Relaxed structures from a DFT study of B on C's site at the C core of the basal 90° Shockley partial in SiC (P63mc)

They can include metastable forms and reference structures, such as a clean host or a free molecule. Learned potentials proposed many of the starting structures, and made any amorphous part.

The defect in the dipole's cell (BC447Si448, charge -1), relaxed in r2SCAN:
896
Lattice="19.5304 -20.1947 -1.4829 17.7455 20.1947 1.5496 0 0 12.3107" pbc="T T T"
C 7.007 -3 -0.07
Si 5.34 -2.251 -0.101
C 19.102 -17.97 -0.037
Si 20.902 -17.346 -0.038
C 20.983 -15.45 -0.013
C 15.689 -15.425 -0.016
Si 17.463 -14.802 -0.011
Si 22.777 -14.826 -0.006
C 17.499 -12.908 0.012
C 22.814 -12.919 0.021
Si 15.736 -12.276 0.013
Si 21.042 -12.286 0.019
Si 26.388 -12.312 0.045
C 10.429 -10.418 0.024
C 15.736 -10.398 0.032
C 21.052 -10.39 0.039
Si 13.962 -9.779 0.033
Si 19.272 -9.76 0.04
Si 24.619 -9.746 0.048
C 8.648 -7.956 0.006
Si 10.42 -7.358 0.039
C 31.813 -5.316 0.026
Si 6.935 -4.856 -0.028
Si 28.18 -4.575 0.035
C 33.735 -2.812 -0.009
C 28.169 -2.601 0
Si 31.968 -2.15 -0.024
C 26.399 -10.392 0.051
C 13.942 -7.902 0.052
C 19.25 -7.863 0.06
C 24.616 -7.828 0.064
C 29.973 -7.823 0.051
Si 15.695 -7.258 0.06
Si 21.022 -7.23 0.066
Si 26.399 -7.176 0.066
C 10.413 -5.514 0.064
C 15.646 -5.376 0.086
C 20.969 -5.339 0.087
C 26.384 -5.255 0.08
Si 12.137 -4.818 0.084
Si 17.392 -4.727 0.091
Si 22.737 -4.692 0.095
C 12.086 -2.936 0.133
C 17.28 -2.836 0.115
C 22.622 -2.799 0.125
Si 15.482 -2.218 0.124
Si 20.794 -2.187 0.119
Si 26.226 -2.075 0.132
C 20.579 -0.304 0.139
Si 18.771 0.322 0.129
Si 10.317 -2.41 0.151
C 15.263 -0.334 0.155
Si 13.429 0.276 0.197
Si 24.048 0.369 0.195
C 25.842 -0.22 0.3
C 9.899 -0.581 0.458
C 8.307 -0.552 1.119
C 29.621 -0.195 1.302
C 4.435 -2.877 1.449
Si 7.889 -2.386 1.441
C 2.925 -0.317 1.413
Si 4.758 0.292 1.363
Si 31.411 0.386 1.423
C 4.934 2.188 1.431
Si 6.776 2.78 1.441
Si 18.245 -17.333 1.504
C 23.654 -15.467 1.53
C 18.327 -15.441 1.525
Si 14.833 -14.778 1.526
Si 20.11 -14.812 1.53
C 14.857 -12.895 1.548
Si 7.768 -7.352 1.54
C 7.78 -5.502 1.525
C 30.999 -2.759 1.528
Si 2.715 -2.213 1.45
Si 34.67 -2.186 1.523
Si 29.209 -2.051 1.499
C 34.878 -0.292 1.486
Si 36.683 0.333 1.498
C 31.586 2.274 1.496
Si 33.36 2.881 1.509
Si 28.166 3.02 1.524
C 6.815 4.691 1.499
C 28.179 4.867 1.54
Si 29.949 5.45 1.538
C 12.206 9.779 1.55
Si 10.43 10.439 1.543
C 15.8 12.309 1.529
C 21.099 12.28 1.533
Si 17.585 12.932 1.527
Si 22.871 12.886 1.535
Si 12.242 12.975 1.527
C 17.644 14.824 1.505
C 22.906 14.757 1.512
Si 14.1 15.485 1.502
Si 19.437 15.453 1.5
C 19.554 17.349 1.469
Si 17.812 17.996 1.468
C 20.15 -12.912 1.553
C 25.486 -12.937 1.577
Si 13.092 -12.272 1.55
Si 18.383 -12.283 1.554
Si 23.711 -12.292 1.566
C 13.088 -10.408 1.567
C 18.388 -10.394 1.574
C 23.724 -10.386 1.583
Si 11.313 -9.807 1.566
Si 16.613 -9.765 1.576
Si 21.942 -9.753 1.582
Si 27.291 -9.745 1.593
C 11.303 -7.949 1.578
C 16.589 -7.876 1.596
C 21.928 -7.849 1.601
C 27.296 -7.816 1.601
Si 13.053 -7.297 1.592
Si 18.351 -7.243 1.602
Si 23.707 -7.209 1.606
Si 29.08 -7.169 1.589
C 13.02 -5.426 1.62
C 18.296 -5.355 1.625
C 23.666 -5.309 1.627
C 29.093 -5.234 1.576
Si 9.541 -4.918 1.602
Si 14.751 -4.752 1.629
Si 20.054 -4.714 1.631
Si 30.925 -4.659 1.562
Si 25.446 -4.645 1.63
C 10.509 2.085 1.647
C 15.94 2.202 1.649
C 21.25 2.229 1.646
C 26.431 2.389 1.638
Si 12.3 2.766 1.646
Si 17.7 2.836 1.64
Si 22.987 2.876 1.645
C 12.236 4.673 1.603
C 17.615 4.726 1.611
C 22.921 4.76 1.61
Si 8.625 5.289 1.56
Si 14.018 5.329 1.602
Si 19.378 5.364 1.607
Si 24.663 5.43 1.596
C 8.635 7.225 1.554
C 13.991 7.239 1.578
C 19.339 7.257 1.583
C 24.643 7.299 1.577
C 29.954 7.318 1.558
Si 12.203 7.864 1.569
Si 17.558 7.879 1.578
Si 22.869 7.894 1.579
Si 28.18 7.921 1.562
C 17.55 9.77 1.556
C 22.856 9.764 1.562
Si 15.776 10.407 1.55
Si 21.089 10.396 1.555
Si 26.397 10.379 1.566
C 9.557 -3.091 1.667
C 14.654 -2.86 1.661
C 19.936 -2.821 1.655
C 25.352 -2.745 1.668
Si 12.866 -2.259 1.679
Si 18.127 -2.201 1.655
Si 23.488 -2.157 1.668
C 17.925 -0.316 1.67
C 23.221 -0.279 1.72
Si 16.109 0.308 1.682
Si 21.42 0.338 1.681
C 12.583 -0.377 1.763
Si 10.704 0.182 1.889
Si 26.624 0.544 1.882
Si 7.499 0.207 2.74
Si 28.833 0.548 2.805
C 5.619 -0.358 2.876
C 19.101 -17.969 3.04
Si 20.9 -17.345 3.04
Si 6.937 -4.85 3.046
C 7.013 -2.98 2.998
Si 5.336 -2.253 2.974
C 32.236 -0.263 2.976
Si 2.071 0.321 2.957
Si 34.035 0.349 3.02
C 7.683 2.111 2.968
C 2.238 2.214 2.98
C 34.204 2.239 3.046
C 29.009 2.394 3.041
Si 4.055 2.827 2.975
Si 30.767 2.942 3.043
Si 5.928 5.34 3.034
C 14.976 14.841 3.044
C 20.289 14.806 3.044
Si 22.072 15.423 3.041
Si 16.78 15.465 3.039
C 16.894 17.363 3.013
C 15.689 -15.425 3.061
C 20.981 -15.449 3.065
Si 17.463 -14.802 3.067
Si 22.775 -14.825 3.072
C 17.499 -12.908 3.089
C 22.813 -12.918 3.099
Si 15.736 -12.276 3.091
Si 21.041 -12.286 3.097
Si 26.388 -12.31 3.122
C 10.429 -10.418 3.102
C 15.736 -10.398 3.11
C 21.051 -10.39 3.117
C 26.399 -10.391 3.128
Si 13.963 -9.779 3.11
Si 19.272 -9.76 3.118
Si 24.619 -9.746 3.126
C 8.649 -7.955 3.085
C 13.942 -7.902 3.129
C 19.251 -7.863 3.138
C 24.616 -7.828 3.142
C 29.973 -7.823 3.129
Si 10.42 -7.356 3.116
Si 15.696 -7.258 3.138
Si 21.022 -7.23 3.143
Si 26.399 -7.176 3.143
C 10.413 -5.51 3.14
C 31.813 -5.316 3.104
Si 28.18 -4.575 3.113
C 33.735 -2.812 3.068
C 28.169 -2.601 3.078
Si 31.968 -2.15 3.053
Si 9.543 2.691 3.137
C 9.527 4.63 3.117
C 14.936 4.71 3.148
C 25.546 4.83 3.135
C 30.812 4.815 3.071
Si 11.319 5.295 3.132
Si 16.708 5.352 3.144
Si 22.03 5.381 3.145
Si 27.301 5.465 3.09
C 11.31 7.222 3.11
C 16.671 7.252 3.12
C 21.996 7.266 3.121
C 27.295 7.325 3.099
Si 9.53 7.867 3.094
Si 14.884 7.872 3.114
Si 20.219 7.883 3.118
Si 25.52 7.912 3.112
C 9.537 9.792 3.082
C 14.882 9.772 3.093
C 20.207 9.766 3.098
C 25.511 9.77 3.106
Si 13.105 10.416 3.086
Si 18.438 10.403 3.092
Si 23.738 10.385 3.099
C 13.127 12.329 3.069
C 18.457 12.299 3.069
C 23.739 12.256 3.079
Si 14.92 12.944 3.065
Si 20.235 12.919 3.068
C 15.646 -5.376 3.163
C 20.969 -5.339 3.165
C 26.384 -5.255 3.158
Si 12.138 -4.818 3.162
Si 17.392 -4.727 3.168
Si 22.738 -4.692 3.172
C 12.086 -2.935 3.209
C 17.28 -2.836 3.192
C 22.622 -2.799 3.203
Si 10.32 -2.407 3.231
Si 15.482 -2.219 3.201
Si 20.794 -2.187 3.197
Si 26.226 -2.075 3.209
C 15.261 -0.334 3.229
C 20.58 -0.304 3.216
Si 18.773 0.322 3.206
C 13.247 2.171 3.198
C 18.607 2.215 3.183
C 23.867 2.259 3.19
Si 15.018 2.816 3.183
Si 20.357 2.851 3.179
Si 25.57 2.97 3.175
C 20.276 4.737 3.15
Si 13.429 0.277 3.274
Si 24.048 0.369 3.273
C 25.842 -0.22 3.378
C 9.904 -0.573 3.527
C 8.315 -0.554 4.171
C 29.621 -0.195 4.379
Si 4.761 0.293 4.44
C 4.437 -2.875 4.526
Si 7.892 -2.386 4.523
Si 2.715 -2.213 4.527
C 2.928 -0.317 4.487
Si 31.411 0.386 4.501
C 4.936 2.187 4.505
Si 6.778 2.771 4.513
C 19.553 17.349 4.547
Si 17.811 17.996 4.546
C 18.003 19.892 4.52
Si 18.245 -17.333 4.582
C 23.654 -15.466 4.606
C 18.327 -15.441 4.603
Si 14.833 -14.777 4.604
Si 20.11 -14.812 4.608
C 14.857 -12.895 4.626
C 20.15 -12.912 4.631
Si 13.091 -12.272 4.628
Si 18.383 -12.283 4.632
Si 23.711 -12.292 4.643
C 13.088 -10.407 4.645
Si 11.313 -9.807 4.643
Si 7.768 -7.348 4.617
C 7.78 -5.495 4.601
Si 30.925 -4.659 4.64
C 30.999 -2.759 4.606
Si 34.669 -2.185 4.601
Si 29.209 -2.051 4.577
C 34.877 -0.292 4.564
Si 36.681 0.333 4.575
C 31.586 2.274 4.574
Si 33.36 2.881 4.587
Si 28.166 3.02 4.602
C 6.817 4.684 4.569
C 28.179 4.867 4.618
Si 8.625 5.288 4.638
Si 29.949 5.45 4.615
C 8.635 7.224 4.631
C 29.954 7.318 4.636
Si 12.203 7.864 4.647
Si 28.18 7.921 4.64
C 12.206 9.779 4.627
C 17.55 9.77 4.634
C 22.856 9.764 4.64
Si 10.43 10.439 4.62
Si 15.776 10.407 4.628
Si 21.089 10.397 4.633
Si 26.397 10.379 4.644
C 15.8 12.309 4.607
C 21.1 12.282 4.611
Si 17.585 12.932 4.604
Si 22.873 12.888 4.613
Si 12.242 12.975 4.605
C 17.644 14.824 4.582
C 22.909 14.762 4.589
Si 14.1 15.485 4.579
Si 19.437 15.453 4.578
C 25.486 -12.937 4.651
C 18.388 -10.394 4.652
C 23.724 -10.386 4.66
Si 16.613 -9.765 4.653
Si 21.942 -9.753 4.66
Si 27.291 -9.745 4.671
C 11.303 -7.947 4.655
C 16.589 -7.876 4.673
C 21.928 -7.849 4.679
C 27.296 -7.816 4.678
Si 13.054 -7.297 4.67
Si 18.352 -7.243 4.68
Si 23.707 -7.209 4.684
Si 29.08 -7.169 4.667
C 13.021 -5.426 4.697
C 18.296 -5.356 4.702
C 23.666 -5.309 4.705
C 29.093 -5.234 4.654
Si 9.543 -4.914 4.68
Si 14.752 -4.752 4.706
Si 20.054 -4.714 4.708
Si 25.446 -4.645 4.708
C 9.56 -3.086 4.744
C 14.655 -2.86 4.738
C 19.937 -2.821 4.732
C 25.352 -2.745 4.746
Si 18.127 -2.202 4.732
Si 23.487 -2.157 4.746
C 17.926 -0.317 4.746
C 10.512 2.086 4.723
C 15.94 2.202 4.726
C 21.25 2.229 4.723
C 26.431 2.389 4.715
Si 12.303 2.766 4.724
Si 17.701 2.836 4.717
Si 22.987 2.876 4.723
C 12.237 4.673 4.681
C 17.615 4.726 4.688
C 22.921 4.76 4.688
Si 14.019 5.33 4.68
Si 19.379 5.364 4.684
Si 24.663 5.43 4.673
C 13.992 7.24 4.656
C 19.339 7.257 4.661
C 24.643 7.299 4.655
Si 17.558 7.879 4.656
Si 22.869 7.894 4.657
Si 12.868 -2.26 4.758
C 12.585 -0.378 4.838
C 23.221 -0.279 4.798
Si 16.111 0.308 4.758
Si 21.42 0.338 4.759
Si 10.707 0.182 4.969
Si 26.624 0.544 4.96
Si 7.494 0.211 5.812
Si 28.833 0.548 5.883
C 5.616 -0.357 5.951
Si 2.07 0.321 6.032
C 7.683 2.113 6.039
C 19.102 -17.97 6.118
Si 20.903 -17.346 6.118
C 20.983 -15.45 6.143
C 15.689 -15.425 6.139
Si 17.463 -14.802 6.145
Si 22.777 -14.827 6.15
Si 6.938 -4.847 6.126
C 7.014 -2.977 6.076
C 33.735 -2.812 6.146
Si 5.337 -2.252 6.054
Si 31.968 -2.15 6.131
C 32.236 -0.263 6.054
Si 34.035 0.348 6.098
C 2.237 2.215 6.056
C 34.204 2.239 6.124
C 29.009 2.394 6.119
Si 4.055 2.828 6.051
Si 30.767 2.942 6.121
C 30.812 4.815 6.149
Si 5.928 5.34 6.108
C 13.127 12.329 6.147
C 18.458 12.299 6.147
Si 14.92 12.944 6.142
Si 20.236 12.919 6.146
C 14.975 14.841 6.122
C 20.29 14.807 6.122
Si 22.073 15.424 6.119
Si 16.779 15.465 6.117
C 16.893 17.363 6.091
C 17.499 -12.908 6.167
C 22.814 -12.919 6.176
Si 15.736 -12.277 6.168
Si 21.042 -12.286 6.175
Si 26.388 -12.312 6.199
C 10.429 -10.418 6.179
C 15.736 -10.398 6.188
C 21.052 -10.39 6.194
C 26.399 -10.392 6.206
Si 13.963 -9.779 6.188
Si 19.272 -9.76 6.195
Si 24.619 -9.746 6.204
C 8.649 -7.954 6.161
C 13.942 -7.902 6.206
C 19.25 -7.863 6.215
C 24.616 -7.828 6.219
C 29.973 -7.823 6.206
Si 10.42 -7.355 6.193
Si 15.696 -7.259 6.215
Si 21.022 -7.23 6.221
Si 26.399 -7.176 6.221
C 10.413 -5.508 6.218
C 15.647 -5.377 6.24
C 20.969 -5.339 6.243
C 26.384 -5.255 6.236
C 31.813 -5.316 6.182
Si 12.139 -4.818 6.24
Si 17.393 -4.728 6.245
Si 28.18 -4.575 6.191
C 28.169 -2.601 6.156
Si 9.545 2.689 6.216
C 9.527 4.629 6.194
C 14.936 4.71 6.226
C 20.276 4.737 6.228
C 25.546 4.83 6.213
Si 11.319 5.295 6.21
Si 16.708 5.352 6.222
Si 22.03 5.381 6.223
Si 27.3 5.465 6.168
C 11.31 7.222 6.187
C 16.671 7.252 6.198
C 21.996 7.266 6.199
C 27.295 7.325 6.177
Si 9.53 7.866 6.171
Si 14.884 7.872 6.192
Si 20.219 7.883 6.196
Si 25.519 7.912 6.19
C 9.537 9.792 6.16
C 14.882 9.772 6.17
C 20.207 9.766 6.176
C 25.511 9.771 6.184
Si 13.105 10.416 6.164
Si 18.438 10.403 6.169
Si 23.738 10.386 6.176
C 23.74 12.258 6.157
Si 22.738 -4.693 6.25
C 12.088 -2.936 6.286
C 17.282 -2.836 6.269
C 22.622 -2.799 6.28
Si 10.322 -2.403 6.313
Si 15.484 -2.219 6.279
Si 20.794 -2.187 6.274
Si 26.226 -2.075 6.287
C 15.267 -0.334 6.303
C 20.579 -0.304 6.294
Si 13.439 0.275 6.348
Si 18.771 0.322 6.284
C 13.248 2.17 6.274
C 18.606 2.215 6.261
C 23.867 2.259 6.268
Si 15.018 2.816 6.26
Si 20.356 2.85 6.257
Si 25.57 2.97 6.252
Si 24.048 0.369 6.351
C 25.842 -0.22 6.456
C 9.911 -0.568 6.596
C 8.319 -0.554 7.219
C 29.621 -0.195 7.457
Si 4.753 0.295 7.517
C 4.434 -2.876 7.602
Si 7.895 -2.376 7.608
Si 2.714 -2.212 7.604
C 2.921 -0.316 7.559
C 34.878 -0.292 7.642
Si 31.411 0.386 7.579
C 4.934 2.19 7.579
Si 6.776 2.78 7.587
C 6.814 4.692 7.64
C 19.552 17.349 7.623
Si 17.811 17.996 7.623
C 18.001 19.892 7.595
Si 18.246 -17.334 7.66
C 23.656 -15.469 7.685
C 18.328 -15.441 7.681
Si 14.833 -14.777 7.682
Si 20.111 -14.813 7.685
C 14.857 -12.895 7.704
C 20.151 -12.913 7.709
C 25.487 -12.94 7.731
Si 13.092 -12.272 7.705
Si 18.383 -12.283 7.71
Si 23.712 -12.294 7.721
C 13.088 -10.408 7.723
C 18.388 -10.394 7.73
C 23.725 -10.387 7.738
Si 11.313 -9.807 7.721
Si 16.613 -9.765 7.731
Si 21.942 -9.754 7.738
Si 27.291 -9.745 7.749
C 11.303 -7.948 7.731
Si 7.769 -7.349 7.694
Si 13.054 -7.298 7.747
Si 29.08 -7.17 7.744
C 7.782 -5.498 7.677
C 29.093 -5.235 7.731
Si 30.925 -4.659 7.718
C 30.999 -2.759 7.684
Si 34.67 -2.186 7.679
Si 29.209 -2.051 7.654
Si 36.683 0.333 7.653
C 31.586 2.274 7.652
Si 33.361 2.881 7.665
Si 28.166 3.02 7.68
C 28.179 4.867 7.695
Si 8.624 5.289 7.714
Si 29.949 5.45 7.693
C 8.635 7.224 7.709
C 13.992 7.24 7.733
C 19.339 7.257 7.738
C 24.643 7.299 7.732
C 29.954 7.318 7.713
Si 12.203 7.864 7.724
Si 17.558 7.879 7.733
Si 22.869 7.894 7.734
Si 28.18 7.921 7.717
C 12.206 9.779 7.705
C 17.55 9.77 7.712
C 22.856 9.765 7.718
Si 10.43 10.439 7.698
Si 15.776 10.407 7.706
Si 21.089 10.397 7.711
Si 26.397 10.38 7.721
C 15.8 12.309 7.685
C 21.1 12.283 7.689
Si 17.585 12.932 7.682
Si 22.873 12.889 7.691
Si 12.242 12.975 7.683
C 17.644 14.824 7.66
C 22.91 14.763 7.667
Si 14.1 15.485 7.657
Si 19.437 15.453 7.655
C 16.589 -7.876 7.751
C 21.928 -7.85 7.757
C 27.296 -7.816 7.756
Si 18.351 -7.243 7.758
Si 23.707 -7.209 7.762
C 13.022 -5.428 7.773
C 18.296 -5.356 7.78
C 23.666 -5.309 7.782
Si 9.543 -4.911 7.759
Si 14.753 -4.753 7.784
Si 20.054 -4.714 7.786
Si 25.445 -4.645 7.786
C 9.562 -3.084 7.823
C 14.659 -2.862 7.814
C 19.936 -2.821 7.81
C 25.352 -2.745 7.823
Si 12.873 -2.262 7.835
Si 18.126 -2.202 7.811
Si 23.487 -2.157 7.824
C 17.924 -0.317 7.825
Si 16.108 0.307 7.837
Si 21.419 0.338 7.837
C 10.514 2.084 7.799
C 15.939 2.201 7.805
C 21.25 2.229 7.801
C 26.431 2.389 7.793
Si 12.3 2.766 7.801
Si 17.699 2.836 7.795
Si 22.987 2.876 7.8
C 12.237 4.673 7.758
C 17.615 4.725 7.766
C 22.921 4.76 7.765
Si 14.019 5.33 7.758
Si 19.378 5.364 7.762
Si 24.663 5.43 7.751
C 12.604 -0.38 7.904
C 23.22 -0.279 7.876
Si 10.738 0.174 8.04
Si 26.624 0.544 8.037
Si 7.48 0.227 8.882
C 5.594 -0.357 9.02
Si 28.833 0.548 8.961
C 7.005 -2.994 9.147
Si 5.339 -2.251 9.128
C 32.236 -0.263 9.131
Si 2.074 0.32 9.112
C 7.674 2.145 9.101
C 2.24 2.213 9.135
Si 4.059 2.824 9.131
C 19.103 -17.97 9.196
Si 20.903 -17.347 9.196
C 20.983 -15.451 9.22
C 15.689 -15.425 9.217
Si 17.463 -14.802 9.223
Si 22.778 -14.827 9.228
C 17.499 -12.908 9.245
Si 15.736 -12.276 9.246
C 8.649 -7.955 9.239
Si 6.934 -4.851 9.2
C 33.735 -2.812 9.224
C 28.169 -2.601 9.234
Si 31.968 -2.15 9.209
Si 34.036 0.349 9.176
C 34.205 2.239 9.202
C 29.009 2.394 9.197
Si 30.767 2.943 9.199
C 30.812 4.815 9.226
Si 5.931 5.335 9.187
Si 27.3 5.466 9.245
Si 9.53 7.866 9.249
C 9.537 9.792 9.237
C 14.882 9.772 9.248
Si 13.105 10.416 9.241
Si 18.438 10.403 9.247
C 13.127 12.329 9.224
C 18.457 12.299 9.224
C 23.74 12.257 9.234
Si 14.92 12.944 9.22
Si 20.235 12.919 9.223
C 14.976 14.841 9.199
C 20.289 14.806 9.199
Si 22.072 15.424 9.197
Si 16.78 15.465 9.195
C 16.894 17.363 9.168
C 22.814 -12.919 9.254
Si 21.042 -12.286 9.252
Si 26.389 -12.313 9.277
C 10.429 -10.418 9.256
C 15.736 -10.398 9.265
C 21.052 -10.39 9.272
C 26.399 -10.393 9.284
Si 13.963 -9.779 9.266
Si 19.272 -9.76 9.273
Si 24.619 -9.746 9.281
C 13.942 -7.902 9.284
C 19.25 -7.864 9.293
C 24.616 -7.829 9.297
C 29.973 -7.823 9.284
Si 10.42 -7.356 9.27
Si 15.695 -7.259 9.293
Si 21.022 -7.23 9.299
Si 26.399 -7.176 9.299
C 10.415 -5.513 9.292
C 15.646 -5.377 9.318
C 20.969 -5.339 9.321
C 26.384 -5.255 9.313
C 31.813 -5.316 9.259
Si 12.14 -4.818 9.317
Si 17.392 -4.728 9.324
Si 22.737 -4.693 9.328
Si 28.18 -4.575 9.269
C 17.281 -2.836 9.348
C 18.606 2.214 9.338
C 23.867 2.259 9.345
Si 9.535 2.687 9.287
Si 15.015 2.814 9.339
Si 20.356 2.85 9.335
Si 25.57 2.97 9.33
C 9.527 4.631 9.27
C 14.935 4.709 9.303
C 20.276 4.736 9.306
C 25.546 4.83 9.291
Si 11.317 5.295 9.287
Si 16.707 5.351 9.3
Si 22.03 5.381 9.3
C 11.31 7.222 9.265
C 16.671 7.251 9.275
C 21.996 7.266 9.277
C 27.295 7.325 9.254
Si 14.884 7.871 9.269
Si 20.219 7.883 9.274
Si 25.52 7.912 9.267
C 20.207 9.766 9.253
C 25.511 9.771 9.261
Si 23.738 10.386 9.254
C 12.094 -2.943 9.362
C 22.622 -2.799 9.358
Si 10.329 -2.392 9.391
Si 15.482 -2.22 9.358
Si 20.793 -2.187 9.352
Si 26.226 -2.075 9.365
C 15.262 -0.335 9.385
C 20.579 -0.304 9.372
Si 13.427 0.272 9.433
Si 18.771 0.322 9.362
Si 24.048 0.369 9.428
C 13.243 2.168 9.354
C 25.842 -0.22 9.533
C 9.994 -0.569 9.616
B 8.397 -0.516 10.333
C 29.621 -0.195 10.535
C 2.927 -0.318 10.643
Si 4.766 0.288 10.599
Si 18.246 -17.334 10.737
C 4.438 -2.877 10.682
Si 7.885 -2.384 10.689
Si 2.717 -2.213 10.683
Si 29.209 -2.051 10.732
C 34.878 -0.292 10.72
Si 36.684 0.332 10.731
Si 31.411 0.385 10.656
C 4.939 2.185 10.662
C 31.586 2.274 10.73
Si 6.784 2.769 10.672
Si 33.361 2.881 10.743
C 6.818 4.685 10.726
C 17.644 14.824 10.737
C 22.906 14.758 10.744
Si 14.1 15.485 10.735
Si 19.437 15.453 10.733
C 19.554 17.349 10.701
Si 17.813 17.996 10.701
C 18.004 19.891 10.674
C 23.656 -15.468 10.763
C 18.328 -15.441 10.758
Si 14.833 -14.777 10.759
Si 20.111 -14.813 10.763
C 14.857 -12.895 10.781
C 20.151 -12.913 10.787
C 25.487 -12.939 10.809
Si 13.091 -12.272 10.783
Si 18.383 -12.283 10.787
Si 23.712 -12.294 10.799
C 13.088 -10.408 10.8
C 18.388 -10.394 10.808
C 23.725 -10.387 10.816
Si 11.313 -9.807 10.799
Si 16.613 -9.765 10.809
Si 21.942 -9.754 10.815
Si 27.291 -9.745 10.826
C 11.302 -7.948 10.81
C 16.588 -7.876 10.829
C 21.928 -7.85 10.834
C 27.296 -7.816 10.834
Si 7.768 -7.349 10.771
Si 13.053 -7.298 10.826
Si 18.351 -7.243 10.835
Si 23.707 -7.209 10.839
Si 29.08 -7.17 10.822
C 7.78 -5.499 10.755
C 29.093 -5.234 10.809
Si 9.546 -4.917 10.834
Si 30.925 -4.66 10.795
C 30.999 -2.759 10.761
Si 34.671 -2.186 10.756
Si 28.166 3.02 10.757
C 12.235 4.671 10.836
C 17.615 4.725 10.844
C 22.921 4.76 10.843
C 28.179 4.867 10.773
Si 8.626 5.287 10.792
Si 14.017 5.328 10.836
Si 19.378 5.364 10.84
Si 24.663 5.43 10.829
Si 29.948 5.45 10.771
C 8.636 7.224 10.787
C 13.991 7.239 10.811
C 19.339 7.257 10.816
C 24.643 7.299 10.81
C 29.954 7.318 10.791
Si 12.203 7.864 10.802
Si 17.558 7.879 10.811
Si 22.869 7.894 10.812
Si 28.18 7.921 10.795
C 12.206 9.779 10.783
C 17.55 9.77 10.789
C 22.856 9.764 10.795
Si 10.429 10.439 10.776
Si 15.776 10.407 10.783
Si 21.089 10.396 10.789
Si 26.397 10.38 10.799
C 15.8 12.309 10.762
C 21.099 12.281 10.766
Si 17.585 12.932 10.76
Si 22.872 12.887 10.768
Si 12.242 12.975 10.761
C 13.02 -5.428 10.853
C 18.296 -5.356 10.858
C 23.666 -5.309 10.86
Si 14.751 -4.752 10.862
Si 20.053 -4.714 10.864
Si 25.445 -4.645 10.863
C 9.569 -3.099 10.897
C 14.655 -2.861 10.895
C 19.936 -2.821 10.888
C 25.352 -2.745 10.901
Si 12.867 -2.258 10.912
Si 18.126 -2.202 10.889
Si 23.487 -2.157 10.901
C 17.924 -0.317 10.903
Si 16.107 0.307 10.916
Si 21.419 0.338 10.915
C 10.5 2.086 10.879
C 15.938 2.201 10.883
C 21.25 2.229 10.879
C 26.431 2.389 10.871
Si 12.293 2.761 10.879
Si 17.699 2.836 10.873
Si 22.987 2.876 10.878
C 12.59 -0.378 11.003
C 23.22 -0.279 10.953
Si 10.673 0.178 11.101
Si 26.624 0.544 11.115
Si 7.5 0.216 11.975
Si 28.833 0.548 12.038
C 5.606 -0.358 12.12
C 32.236 -0.263 12.209
Si 2.075 0.32 12.19
C 7.672 2.135 12.223
C 2.24 2.213 12.213
Si 4.059 2.825 12.208
C 16.895 17.363 12.246
Si 34.036 0.349 12.253
C 34.205 2.239 12.279
C 29.009 2.394 12.274
Si 30.767 2.943 12.276
C 30.812 4.815 12.304
Si 5.931 5.336 12.266
Si 27.301 5.465 12.323
C 11.31 7.222 12.343
C 27.295 7.325 12.332
Si 9.53 7.866 12.326
Si 14.883 7.871 12.347
Si 25.52 7.912 12.345
C 9.537 9.792 12.315
C 14.882 9.772 12.326
C 20.207 9.765 12.331
C 25.511 9.77 12.339
Si 13.105 10.416 12.319
Si 18.438 10.403 12.325
Si 23.738 10.385 12.331
C 13.127 12.329 12.302
C 18.457 12.298 12.302
C 23.739 12.256 12.312
Si 14.92 12.944 12.298
Si 20.235 12.919 12.301
C 14.976 14.841 12.277
C 20.289 14.806 12.277
Si 22.074 15.423 12.274
Si 16.78 15.465 12.272
C 13.245 2.17 12.432
C 18.606 2.214 12.416
C 23.867 2.259 12.423
Si 9.532 2.691 12.371
Si 15.016 2.815 12.416
Si 20.356 2.85 12.412
Si 25.57 2.97 12.408
C 9.527 4.632 12.351
C 14.935 4.709 12.381
C 20.276 4.736 12.384
C 25.546 4.83 12.368
Si 11.317 5.295 12.365
Si 16.708 5.352 12.377
Si 22.03 5.381 12.378
C 16.671 7.251 12.353
C 21.996 7.266 12.354
Si 20.219 7.883 12.351
C 18.004 19.891 13.752
